Relaxed structures: AgY on amorphous ZrO2

The learned potential PET-MAD made the oxide and the electrode by melting and quenching. DFT then relaxed the atoms toward forces of 0.1 eV/Å.

A periodic stack of oxide and electrode (Ag24O84Y24Zr42), relaxed in r2SCAN:
174
Lattice="10.5 0 0 0 10.5 0 0 0 25.438" pbc="T T T"
O 6.361 5.276 0.047
Zr 3.087 2.36 0.125
Zr 0.799 6.061 0.4
O 2.957 7.323 0.412
Zr 9.093 9.365 0.759
Zr 9.774 2.413 0.907
O 7.798 7.585 0.968
Zr 6.523 1.139 1.059
O 3.092 0.373 1.152
O 0.159 4.322 1.182
O 10.463 0.404 1.335
O 4.908 2.799 1.26
O 10.447 7.774 1.34
O 7.709 2.868 1.536
O 4.856 8.55 1.781
Zr 6.452 4.456 1.937
O 4.626 5.65 1.922
O 7.439 9.912 1.855
O 2.291 2.713 2.087
O 1.79 6.01 2.33
Zr 6.688 8.003 2.539
O 2.235 8.783 2.525
Zr 1.613 0.178 2.571
Zr 3.564 7.213 2.818
O 5.633 1.022 2.936
O 10.098 2.589 3.039
O 7.331 5.949 2.993
Zr 1.033 4.148 3.211
Zr 4.051 2.522 3.279
Zr 0.607 7.608 3.372
O 10.158 5.729 3.686
O 5.656 3.817 3.762
O 0.181 9.638 3.764
O 8.076 8.261 4.021
O 2.768 0.976 4.058
O 5.22 7.353 4.132
O 8.397 0.7 4.153
O 2.878 3.996 4.279
O 2.292 7.229 4.559
Zr 6.452 0.6 4.734
Zr 8.472 6.227 4.69
Zr 9.271 2.466 4.976
O 8.082 4.234 5.118
O 0.487 3.559 5.233
O 4.904 9.807 5.235
O 4.862 1.97 5.307
Zr 9.287 9.598 5.295
O 10.188 7.649 5.392
Zr 6.095 3.662 5.797
Zr 3.376 0.496 5.98
O 7.296 2.014 6.039
Zr 5.523 8.047 6.032
O 7.33 9.678 6.196
O 9.768 0.924 6.344
Zr 2.326 3.936 6.295
O 7.205 6.797 6.301
O 1.835 9.739 6.346
Zr 1.649 7.653 6.491
O 2.237 1.972 6.732
O 4.414 4.382 6.724
O 1.45 5.632 7.017
O 3.745 7.756 6.976
Y 0.852 0.57 7.914
Y 7.659 0.748 7.856
Y 7.852 7.376 8.361
Ag 7.903 4.35 8.803
Y 4.798 4.369 8.891
Y 0.577 5.351 9.012
Ag 0.2 8.322 9.008
Ag 4.613 1.042 9.052
Y 3.829 8.324 9.143
Ag 9.755 2.423 9.553
Ag 2.179 2.921 9.552
Ag 6.422 9.48 10.211
Ag 5.842 6.606 10.661
Y 9.248 10.053 10.931
Y 7.101 2.433 11.007
Ag 2.961 5.442 11.039
Y 2.636 0.427 11.333
Y 8.621 5.959 11.472
Ag 4.248 2.843 11.562
Y 1.237 7.756 11.701
Y 0.244 3.026 12.137
Ag 4.105 8.174 12.3
Ag 5.512 0.364 12.608
Ag 0.339 0.271 13.296
Y 5.519 5.183 13.336
Y 6.958 8.408 13.29
Ag 2.698 4.174 13.505
Ag 8.184 3.868 13.691
Ag 9.825 8.365 14.077
Y 0.28 5.61 14.218
Y 8.032 1.092 14.545
Y 4.403 2.148 14.711
Ag 3.105 6.652 14.717
Y 2.642 9.511 14.665
Ag 1.208 2.276 15.002
Ag 8.073 6.341 15.037
Ag 5.522 9.808 15.495
Ag 10.386 10.213 16.151
Ag 5.459 6.84 16.301
Ag 10.051 4.072 16.465
Y 7.045 4.149 16.737
Y 0.826 7.494 16.924
Y 2.642 4.619 17.15
Ag 8.925 1.674 17.347
Y 7.977 8.384 17.273
Y 2.096 1.121 17.612
Ag 3.672 8.805 17.568
Y 5.772 1.035 17.868
O 6.021 3.219 18.501
O 9.76 7.561 18.598
O 2.111 3.112 18.739
O 1.399 5.967 18.695
O 7.863 5.083 18.909
O 4.059 5.244 18.925
O 3.945 1.345 19.192
Zr 9.874 5.512 19.238
O 7.012 8.029 19.218
Zr 6.077 6.229 19.255
O 1.132 0.58 19.575
O 7 1.115 19.731
Zr 2.92 6.902 19.693
Zr 0.093 9.258 19.693
Zr 4.344 3.33 19.817
O 9.836 3.254 19.825
Zr 7.668 3.032 19.901
O 8.813 9.865 20.265
Zr 3.251 10.321 20.355
Zr 1.129 2.598 20.509
Zr 6.66 9.693 20.475
O 4.848 7.256 20.56
O 6 4.571 20.696
O 2.062 8.665 20.718
O 2.838 3.732 21.102
O 9.86 5.612 21.191
O 5.258 2.378 21.522
O 10.291 8.296 21.643
O 2.557 6.327 21.679
O 4.782 9.883 21.679
O 2.211 1.066 21.756
O 8.06 3.201 21.982
O 6.955 8.059 22.388
Zr 8.689 9.321 22.354
O 7.095 0.311 22.492
O 0.74 3.503 22.478
Zr 4.947 7.681 22.535
O 9.812 0.627 22.746
Zr 5.986 4.052 22.727
Zr 1.47 7.825 22.691
Zr 2.494 4.564 22.921
Zr 9.522 4.788 23.029
Zr 5.002 1.086 23.117
O 7.491 5.418 23.06
O 4.583 5.561 23.182
O 3.324 8.447 23.437
Zr 1.246 0.713 23.516
Zr 8.254 1.761 23.459
O 3.882 2.986 23.662
O 1.089 6.033 23.699
O 6.374 2.423 24.041
O 0.988 9.324 24.027
O 3.263 0.559 24.167
O 8.668 8.752 24.342
O 9.27 3.235 24.446
Zr 7.516 6.94 24.491
O 5.432 7.636 24.645
O 9.387 6.033 24.706
O 1.124 2.042 25.044
O 5.532 0.059 25.089
O 2.692 4.637 25.163
O 8.396 0.887 25.396
Zr 4.344 5.915 25.362
Zr 3.865 9.277 25.428

A periodic stack of oxide and electrode (Ag24O84Y24Zr42), relaxed in r2SCAN:
174
Lattice="10.5 0 0 0 10.5 0 0 0 25.421" pbc="T T T"
O 5.519 10.031 0.093
Zr 1.869 3.463 0.207
Zr 6.881 1.074 0.502
O 2.789 1.578 0.453
Zr 6.63 6.004 0.66
Zr 9.102 3.377 0.796
O 0.412 4.705 1.136
Zr 8.671 8.782 1.246
Zr 1.47 8.35 1.31
O 2.835 6.522 1.4
O 10.168 7.192 1.51
O 10.425 2.207 1.688
O 8.341 5.114 1.699
O 7.484 2.697 1.828
O 10.43 9.69 1.906
O 3.175 9.896 1.858
O 7.98 0.121 2.116
O 5.412 1.248 2.093
O 2.896 3.513 2.169
O 5.601 5.031 2.234
O 7.376 7.55 2.309
Zr 3.421 1.554 2.439
Zr 3.611 5.338 2.866
Zr 10.266 5.718 2.929
Zr 10.098 0.815 3.073
Zr 7.128 4.111 3.347
O 1.619 1.09 3.403
O 1.857 8.136 3.365
O 5.678 9.324 3.514
Zr 3.719 9.048 3.675
Zr 6.723 0.625 3.83
O 1.613 5.461 3.879
O 4.3 6.995 3.936
O 9.065 4.576 4.061
O 6.168 2.638 4.315
Zr 6.755 7.761 4.31
O 3.909 0.774 4.368
O 8.601 1.518 4.388
O 10.061 7.155 4.44
O 8.006 9.396 4.433
O 3.917 4.345 4.792
O 6.691 5.631 4.766
O 0.079 10.422 5.046
Zr 1.549 7.289 5.222
Zr 1.996 0.7 5.418
O 0.624 2.59 5.395
Zr 1.954 4.101 5.644
O 2.866 9.158 5.576
O 6.039 0.448 5.872
Zr 9.336 8.94 5.862
Zr 5.019 2.273 5.993
Zr 8.912 5.53 5.974
O 5.485 7.822 6.001
Zr 4.912 5.808 6.067
O 8.075 7.392 6.082
Zr 9.51 1.806 6.321
O 2.974 2.382 6.346
O 0.418 5.453 6.279
O 2.849 6.175 6.409
O 8.482 3.614 6.527
O 5.623 4.011 6.85
O 0.563 8.165 6.83
Y 4.773 9.515 7.124
O 9.107 10.319 7.352
Y 1.424 5.825 8.297
Y 7.253 3.814 8.358
Y 2.479 2.184 8.524
Ag 6.35 6.944 8.533
Y 0.682 9.638 8.485
Ag 8.991 6.568 9.083
Y 8.069 0.44 9.215
Ag 5.325 1.471 9.156
Ag 10.163 2.503 9.257
Ag 4.266 4.528 9.519
Ag 3.819 7.268 9.661
Ag 3.29 10.029 9.871
Ag 6.009 9.128 10.428
Ag 1.18 7.452 10.881
Ag 6.384 3.355 11.252
Y 9.739 4.829 11.271
Ag 3.755 2.1 11.393
Y 6.288 6.246 11.411
Y 8.902 8.523 11.546
Y 1.001 0.987 11.622
Ag 8.742 1.898 11.809
Y 2.821 4.86 12.173
Y 3.607 8.462 12.508
Y 6.051 0.743 12.737
Ag 6.409 8.575 13.612
Ag 0.393 3.489 13.711
Ag 4.91 3.41 13.787
Y 0.715 6.978 13.831
Ag 8.289 6.524 13.916
Ag 2.809 1.662 14.066
Y 7.818 3.597 14.149
Ag 1.506 9.8 14.057
Y 9.209 0.279 14.317
Y 5.071 6.24 15.05
Ag 2.693 4.148 15.404
Ag 6.687 0.733 15.801
Ag 0.332 1.85 16.035
Y 4.097 9.933 16.126
Ag 2.526 6.82 16.238
Y 10.334 4.962 16.445
Y 7.672 8.35 16.364
Ag 7.338 5.324 16.599
Y 0.755 9.132 16.787
Y 5.279 3.049 16.899
Ag 2.534 2.108 17.508
Y 8.596 1.163 18.124
O 3.846 9.859 18.293
O 0.543 4.989 18.442
O 7.62 8.911 18.524
O 0.994 8.573 18.94
Y 5.334 5.913 18.981
Zr 1.954 6.556 18.988
O 5.443 3.481 19.072
Zr 5.774 9.653 19.135
Zr 9.394 8.429 19.317
O 8.667 3.112 19.365
O 9.526 10.49 19.707
O 6.929 0.74 19.948
O 8.874 6.451 19.939
Zr 2.515 9.853 19.929
O 3.241 5.076 20.015
Zr 10.022 4.577 20.117
O 5.677 7.813 20.067
Zr 3.676 3.119 20.153
O 3.065 7.825 20.269
O 2.484 1.454 20.461
Zr 7.015 3.329 20.576
O 6.441 5.251 20.823
O 0.862 6.07 20.765
O 4.456 10.024 20.863
Zr 8.46 0.242 21.444
O 5.229 2.613 21.559
O 0.495 3.492 21.587
O 9.077 8.663 21.557
O 1.437 9.906 21.74
O 8.597 4.465 21.758
Zr 8.056 6.496 21.785
Zr 4.472 7.768 21.807
O 7.741 2.116 22.086
Zr 2.055 5.253 22.177
Zr 1.587 1.574 22.337
O 2.994 3.409 22.273
Zr 5.216 0.692 22.418
O 10.039 1.035 22.437
O 6.461 7.382 22.611
O 6.88 10.106 22.665
O 4.069 5.851 22.793
Zr 0.406 8.444 22.811
O 2.147 7.357 22.852
O 9.811 6.646 22.956
Zr 9.348 2.962 23.123
O 3.243 0.823 23.26
O 4.591 9.129 23.316
Zr 4.926 3.803 23.631
O 0.832 2.527 24.125
O 5.497 1.89 24.22
O 1.466 5.21 24.185
Zr 6.493 8.644 24.258
O 9.304 4.472 24.474
O 6.411 4.694 24.543
Zr 3.103 6.619 24.743
O 10.489 8.537 24.734
O 8.376 2.081 24.817
O 3.651 4.31 25.049
Zr 10.248 6.271 24.97
O 2.662 8.665 25.08
O 7.926 9.866 25.133
Zr 3.626 10.361 25.088
O 7.986 7.277 25.158
O 5.231 7.207 25.284

A periodic stack of oxide and electrode (Ag24O84Y24Zr42), relaxed in r2SCAN:
174
Lattice="10.5 0 0 0 10.5 0 0 0 24.8246" pbc="T T T"
O 8.853 7.9 0.054
Zr 3.537 3.89 0.172
O 5.323 5.027 0.164
O 8.982 2.905 0.251
O 1.228 8.246 0.316
Zr 7.003 1.757 0.414
O 4.951 2.197 0.478
O 0.369 0.712 0.995
O 5.684 10.383 1.038
O 8.339 10.437 1.021
O 2.872 5.652 1.103
O 7.905 5.301 1.211
O 10.397 5.814 1.421
O 2.973 10.428 1.422
Zr 4.981 6.557 1.485
O 6.684 7.807 1.494
O 0.729 3.305 1.618
O 3.899 8.167 1.789
Zr 8.689 7.091 1.946
Zr 9.115 3.779 2.114
Zr 1.992 1.633 2.233
O 7.096 2.921 2.187
O 3.344 3.353 2.248
O 10.055 8.687 2.242
Zr 1.832 8.723 2.275
Zr 1.65 4.996 2.708
Zr 9.456 0.093 2.792
Zr 4.812 9.829 2.951
Zr 5.23 2.585 3.145
O 5.324 5.816 3.212
O 1.081 0.001 3.335
O 9.498 2.056 3.297
O 1.564 7.011 3.301
O 3.698 1.06 3.532
O 6.188 0.852 3.772
O 10.269 4.583 3.801
O 8.098 6.544 3.825
O 3.172 9.071 4.003
O 6.063 8.815 4.231
O 1.721 2.442 4.255
O 2.589 5.05 4.472
O 8.728 10.054 4.585
Zr 6.1 6.863 4.728
O 5.045 3.453 4.804
Zr 2.37 0.198 5.12
Zr 10.378 2.732 5.114
Zr 2.304 7.032 5.319
Zr 9.194 5.747 5.431
O 8.555 3.712 5.52
Zr 6.798 10.397 5.568
O 4.305 6.894 5.695
O 1.337 8.936 5.717
Zr 3.13 3.646 5.835
O 0.302 0.901 6.029
O 0.554 6.18 6.025
O 8.917 7.644 6.211
O 6.806 5.827 6.327
Zr 9.94 9.401 6.287
O 2.986 1.626 6.589
O 1.043 3.527 6.679
O 6.641 1.619 6.777
Zr 6.902 3.726 6.795
Ag 4.809 9.112 7.18
O 8.087 9.93 7.162
O 4.804 3.789 7.26
Y 4.542 5.995 7.713
Y 4.676 1.573 8.007
Y 1.159 1.65 8.036
Y 0.947 5.337 8.035
Y 7.753 7.483 8.009
Y 8.065 0.914 8.719
Ag 2.508 8.222 8.66
Ag 8.539 4.535 8.823
Ag 0.07 9.486 9.148
Ag 5.827 4.038 9.765
Ag 2.898 3.403 10.059
Ag 0.159 3.288 10.225
Y 5.196 9.082 10.214
Ag 2.786 0.29 10.399
Ag 8.362 8.576 10.679
Ag 9.798 6.114 10.801
Y 3.109 6.308 11.005
Ag 1.196 8.44 11.41
Ag 7.256 0.427 11.539
Y 8.144 3.318 11.55
Y 6.438 6.119 11.802
Y 0.089 0.69 11.868
Y 4.776 2.083 11.966
Y 0.962 4.281 12.818
Ag 6.339 8.769 13.112
Y 9.549 7.779 13.278
Y 3.363 9.683 13.395
Ag 3.927 4.505 13.489
Ag 1.803 6.932 13.825
Ag 2.303 1.962 14.128
Ag 6.645 3.748 14.146
Y 7.654 0.783 14.402
Ag 4.497 7.004 14.518
Ag 10.061 2.61 14.738
Ag 7.32 6.362 14.763
Ag 0.114 10.285 14.827
Ag 10.151 5.958 15.55
Ag 5.436 9.501 15.682
Y 4.851 1.982 15.884
Y 2.36 4.939 16.371
Y 2.088 8.437 16.473
Y 8.578 8.54 16.522
Y 8.309 4.13 16.85
Ag 9.133 1.117 17.079
Y 1.468 1.57 17.152
Y 5.612 6.644 17.361
O 1.592 6.668 17.793
O 6.411 4.589 18.011
O 5.195 1.665 18.116
O 3.788 5.329 18.084
O 1.94 9.96 18.068
O 3.931 8.105 18.178
Zr 4.254 10.174 18.321
O 9.652 8.323 18.499
Zr 4.423 3.522 18.83
Zr 10.29 6.328 18.91
O 9.08 4.496 19.052
Y 7.195 1.286 19.164
Zr 0.2 9.978 19.275
Zr 2.958 6.831 19.398
O 1.208 1.517 19.547
Zr 7.605 8.357 19.547
O 5.983 9.819 19.489
O 6.029 6.755 19.754
Zr 10.484 3.114 19.863
Zr 7.304 5.086 19.862
O 6.189 3.264 20.063
O 3.65 0.128 20.248
O 1.016 4.952 20.249
O 1.274 7.755 20.162
O 8.685 10.117 20.307
O 3.506 2.948 20.601
O 8.738 6.728 20.586
O 8.915 2.289 20.832
O 3.83 5.582 20.816
O 0.899 10.125 21.175
O 6.495 1.108 21.314
O 3.841 8.151 21.262
Zr 2.31 1.161 21.42
O 6.678 8.419 21.547
Zr 5.163 9.986 21.531
Zr 5.364 6.784 21.767
Zr 2.302 4.568 21.912
O 6.506 5.004 21.896
Zr 5.463 2.919 21.953
Zr 8.438 0.705 22.07
O 1.14 2.75 22.056
Zr 1.871 8.454 22.053
Zr 8.568 7.411 22.533
O 4.28 1.249 22.561
O 2.136 6.469 22.811
O 0.071 7.954 22.947
O 3.96 3.946 22.99
O 8.553 9.38 23.103
O 2.451 10.145 23.108
O 10.044 0.895 23.389
O 9.256 5.641 23.475
O 6.817 3.085 23.555
O 6.697 6.972 23.59
O 5.043 9.266 23.573
O 6.973 0.537 23.673
O 1.418 4.374 23.998
Zr 7.299 4.986 24.104
Zr 0.622 6.334 24.328
Zr 0.441 2.458 24.362
Zr 3.987 0.375 24.525
Zr 6.897 9.09 24.621
Zr 10.118 9.594 24.611
O 2.434 2.036 24.805

A periodic stack of oxide and electrode (Ag24O84Y24Zr42), relaxed in r2SCAN:
174
Lattice="10.5 0 0 0 10.5 0 0 0 25.0272" pbc="T T T"
O 5.969 3.816 0.021
Zr 7.688 5.11 0.07
Zr 7.228 8.626 0.107
O 8.013 0.001 0.216
O 8.595 2.973 0.203
Zr 6.819 1.804 0.365
Zr 4.228 5.649 0.387
O 0.004 1.336 0.976
O 3.92 7.634 1.018
O 8.506 7.192 1.092
O 0.554 3.83 1.254
O 10.342 9.22 1.404
O 2.68 10.237 1.45
O 5.273 1.528 1.729
O 3.385 4.284 1.749
O 0.61 6.654 1.72
O 6.26 9.01 1.89
O 8.081 4.524 2.048
O 5.584 5.983 2.073
O 7.723 1.674 2.295
Zr 9.447 2.832 2.318
Zr 1.032 0.177 2.484
Zr 1.453 5.029 2.634
Zr 9.676 7.775 2.785
Zr 4.754 7.697 2.95
Zr 4.064 2.622 2.959
Zr 6.656 0.166 3.152
O 2.337 1.662 3.475
Zr 6.874 5.226 3.479
O 10.111 1.278 3.572
O 10.461 4.068 3.682
O 2.989 7.237 3.672
O 8.271 9.2 3.837
O 8.268 6.656 3.912
O 0.55 9.255 3.959
O 5.416 3.847 4.055
O 0.325 6.567 4.205
O 5.245 1.263 4.263
O 2.641 4.319 4.257
O 5.439 9.208 4.26
O 5.705 6.588 4.697
O 7.939 4.058 4.905
O 7.668 0.944 4.956
Zr 9.563 10.451 5.132
Zr 1.755 2.673 5.344
Zr 1.68 7.736 5.296
Zr 9.573 5.375 5.376
Zr 7.186 8.054 5.36
Zr 4.155 4.867 5.55
Zr 6.595 2.597 5.562
Zr 4.523 10.482 5.763
O 2.96 9.2 6.083
O 0.326 1.242 6.193
O 0.397 4.004 6.286
O 3.081 6.447 6.386
O 8.243 6.704 6.418
O 8.35 9.346 6.575
O 5.75 9.005 6.777
O 5.6 1.296 6.937
O 5.569 4.014 6.884
Y 1.64 10.427 7.444
Y 9.846 2.613 7.727
Y 1.591 5.307 7.682
Y 4.175 7.872 7.814
Y 9.597 7.87 7.761
Y 3.913 2.51 7.873
Y 7.05 0.043 7.97
Y 6.745 4.365 8.797
Ag 9.547 5.256 9.408
Ag 1.795 7.995 9.545
Ag 3.978 5.225 9.798
Ag 3.744 10.29 9.751
Y 0.037 0.007 10.485
Ag 9.148 2.695 10.677
Y 1.585 3.502 10.716
Y 7.287 7.777 10.698
Ag 7.595 0.3 10.788
Ag 4.724 2.681 10.816
Ag 4.296 7.715 10.966
Ag 10.238 7.411 11.127
Ag 2.64 1.148 11.98
Ag 6.027 5.267 12.097
Y 9.162 5.05 12.444
Y 5.309 10.061 12.598
Y 6.925 2.478 12.736
Ag 1.768 5.816 12.7
Y 1.953 8.85 12.896
Ag 9.22 9.4 12.884
Y 10.407 1.726 13.541
Ag 4.253 6.832 13.662
Y 3.568 3.748 13.97
Y 7.187 7.48 14.212
Ag 10.307 7.214 14.332
Ag 3.387 0.803 14.576
Ag 7.689 0.413 14.768
Ag 7.3 4.434 14.878
Ag 0.498 4.516 14.926
Ag 4.598 8.97 15.414
Ag 1.401 1.994 16.091
Y 10.128 9.587 16.238
Y 2.255 7.154 16.318
Y 5.611 1.528 16.651
Y 9.007 2.775 16.7
Ag 2.864 4.228 16.701
Ag 7.097 8.886 16.656
Y 5.537 5.787 16.797
Ag 2.491 10.138 16.963
Y 8.981 6.275 17.139
O 7.347 2.04 18.183
O 4.367 1.282 18.407
O 0.037 2.722 18.384
O 4.772 7.185 18.382
O 9.949 9.906 18.419
O 7.206 5.899 18.519
O 2.147 6.926 18.475
O 6.058 9.627 18.754
O 5.032 4.235 18.861
Zr 7.948 0.022 19.038
Zr 0.633 1.018 19.109
O 10.128 6.413 19.06
Zr 0.691 8.17 19.143
Zr 7.147 3.937 19.194
O 2.364 4.236 19.205
Zr 0.238 4.497 19.405
Zr 3.647 5.91 19.496
Zr 6.484 7.597 19.504
Zr 4.179 9.975 19.488
Zr 3.781 2.758 19.685
O 8.214 8.625 19.852
O 9.333 1.159 20.153
O 2.385 9.191 20.182
O 8.809 4.095 20.432
O 1.936 1.759 20.46
O 5.521 6.168 20.763
O 4.332 0.95 20.925
O 6.491 2.957 20.978
O 7.194 0.156 21.124
O 5.137 8.774 21.057
O 2.821 6.648 21.197
O 0.124 8.782 21.227
O 0.663 4.772 21.376
O 3.722 3.625 21.548
Zr 8.318 1.932 21.769
O 8.152 6.897 21.792
Zr 8.645 8.95 21.875
Zr 2.047 8.44 22.105
Zr 9.237 5.248 22.164
Zr 5.493 0.062 22.517
Zr 2.625 1.71 22.495
Zr 5.503 7.133 22.565
Zr 2.302 5.269 22.727
O 9.171 0.274 22.802
O 9.615 3.095 22.756
Zr 5.559 3.522 22.775
O 0.84 6.783 22.843
O 3.156 10.177 22.856
O 7.369 4.622 23.023
O 6.762 8.823 23.029
O 6.826 1.7 23.27
O 4.45 5.261 23.336
O 3.779 7.789 23.345
O 4.408 1.904 23.407
O 1.914 3.436 23.511
O 0.997 1.129 23.675
O 9.235 8.421 23.963
O 1.342 8.894 24.219
O 9.614 5.388 24.265
Zr 0.181 2.898 24.463
Zr 10.117 10.274 24.541
O 6.295 6.697 24.552
O 5.285 10.058 24.564
O 2.261 5.864 24.747
Zr 0.248 7.121 24.79
Zr 3.438 9.304 24.901

A periodic stack of oxide and electrode (Ag24O84Y24Zr42), relaxed in r2SCAN:
174
Lattice="10.5 0 0 0 10.5 0 0 0 24.8644" pbc="T T T"
Zr 9.941 0.4 0.133
Zr 2.292 2.748 0.108
Zr 7.853 3.073 0.321
Zr 2.265 8.126 0.29
O 0.665 9.306 0.785
O 6.132 4.516 0.946
Zr 9.99 5.943 0.891
O 6.269 9.988 0.852
O 3.53 4.17 1.008
O 3.82 1.614 1.14
O 1.013 4.243 1.196
O 6.163 7.218 1.204
O 1.105 1.53 1.261
O 3.625 6.701 1.268
O 6.419 1.875 1.435
O 3.4 9.309 1.441
O 8.797 9.615 1.482
O 8.974 1.671 1.648
O 8.899 4.385 1.737
O 1.077 6.962 1.702
Zr 4.989 3.162 2.212
Zr 7.251 5.723 2.449
Zr 7.399 0.224 2.452
Zr 2.386 5.387 2.534
O 8.929 7.054 2.514
Zr 2.716 0.506 2.649
Zr 10.488 2.951 2.564
Zr 4.667 7.979 2.607
Zr 10.233 8.635 2.734
O 6.589 3.852 3.336
O 6.178 9.253 3.355
O 1.007 10.19 3.516
O 4.36 1.608 3.566
O 1.737 2.317 3.578
O 3.853 4.293 3.664
O 0.713 4.844 3.686
O 5.78 6.556 3.754
O 3.239 6.851 3.847
O 3.641 9.388 3.933
O 8.753 9.594 4.106
O 7 1.238 4.311
O 9.62 2.326 4.339
O 8.16 5.601 4.407
O 0.62 7.633 4.429
Zr 7.468 7.775 4.648
Zr 5.017 0.089 4.914
Zr 7.713 3.388 4.959
Zr 0.79 1.02 5.116
Zr 3.235 2.776 5.065
Zr 10.104 5.913 5.157
Zr 2.375 8.311 5.294
Zr 4.735 5.794 5.456
Zr 8.185 0.235 5.824
O 6.473 9.594 5.913
O 6.209 4.269 6.139
O 4.609 1.701 6.267
O 9.097 4.324 6.307
O 3.441 4.413 6.295
O 6.287 6.95 6.329
O 3.585 7.187 6.444
O 1.52 9.868 6.409
O 1.692 2.372 6.461
O 7.694 2.105 6.641
O 9.943 0.79 6.704
Ag 9.042 7.951 7.009
Y 7.571 5.578 7.515
Y 3.088 0.521 7.564
Y 5.908 2.624 7.839
Y 9.64 2.732 7.76
Y 6.326 8.78 7.925
Ag 0.557 6.41 8.024
Y 2.334 3.97 8.145
Y 0.126 9.772 8.175
Y 3.389 7.192 8.664
Ag 7.753 0.434 9.683
Ag 4.798 4.661 9.785
Ag 8.769 7.95 9.864
Ag 7.822 3.732 9.982
Ag 3.86 2.047 10.131
Ag 1.344 8.365 10.378
Y 1.193 1.323 10.735
Y 10.21 5.436 10.729
Y 4.196 9.641 11.033
Y 6.529 6.505 11.097
Ag 2.387 4.185 11.487
Ag 3.468 6.736 11.682
Y 6.218 2.058 11.807
Ag 9.68 9.708 11.771
Ag 9.14 2.063 11.869
Ag 6.993 9.281 12.095
Ag 7.824 4.415 12.962
Ag 4.926 4.721 13.03
Y 1.451 8.356 13.271
Y 3.165 2.14 13.621
Ag 0.616 0.81 13.744
Y 0.116 3.955 13.803
Y 8.707 7.234 13.915
Ag 5.316 0.04 14.015
Ag 2.525 5.636 14.176
Y 8.304 0.417 14.377
Y 4.966 7.614 14.384
Ag 5.821 2.753 14.764
Ag 2.934 9.915 15.222
Ag 6.814 5.353 15.449
Ag 0.186 9.446 15.876
Ag 9.475 5.078 16.176
Ag 7.905 2.856 16.459
Y 3.895 4.435 16.534
Y 1.326 6.857 16.634
Y 0.243 1.892 16.715
Y 5.987 0.731 17.083
Y 8.605 8.081 17.633
O 2.038 1.379 17.894
Zr 2.556 9.863 18.145
O 2.114 4.613 18.434
Zr 6.711 4.942 18.384
O 4.699 5.281 18.406
O 10.32 6.88 18.361
O 2.396 7.742 18.479
O 4.502 10.353 18.455
O 7.029 6.967 18.659
O 10.406 2.756 18.778
O 6.902 1.044 19.081
O 8.6 4.619 19.139
Zr 0.027 4.98 19.205
Zr 1.98 2.708 19.389
Zr 8.359 2.466 19.519
Zr 3.284 6.205 19.603
O 1.418 9.84 19.816
O 3.845 2.223 19.937
O 6.55 3.537 19.944
O 8.89 8.573 19.877
Zr 0.566 7.924 20.059
Zr 5.28 0.562 20.302
Zr 6.878 7.553 20.58
O 4.863 7.312 20.651
O 9.451 1.071 20.939
O 0.688 3.997 20.914
O 6.643 9.611 20.936
O 3.166 4.758 21.08
O 10.167 6.343 21.228
O 1.785 1.775 21.286
O 2.312 7.455 21.287
O 3.764 9.959 21.271
O 7.212 5.723 21.44
O 8.649 3.26 21.551
Zr 8.733 9.822 21.624
O 5.482 1.97 21.777
O 0.103 9.04 21.878
Zr 1.764 10.262 21.889
Zr 3.65 2.93 21.961
Zr 6.746 3.725 22.068
Zr 1.533 5.62 22.141
Zr 10.438 2.494 22.265
O 7.935 7.984 22.415
Zr 4.132 8.207 22.41
Zr 8.785 6.178 22.8
O 4.918 4.293 23.107
O 1.831 3.656 23.209
O 0.676 0.784 23.347
O 5.418 9.664 23.439
O 5.66 7.174 23.502
O 2.582 9.179 23.475
O 3.515 1.669 23.589
O 3.07 6.606 23.64
O 7.861 4.59 23.735
O 8.483 10.131 23.723
O 6.75 2.163 23.792
O 0.16 5.851 23.79
O 9.582 2.481 24.177
Zr 5.306 0.898 24.447
Zr 7.048 8.53 24.476
Zr 4.839 5.721 24.617
O 8.563 7.045 24.708
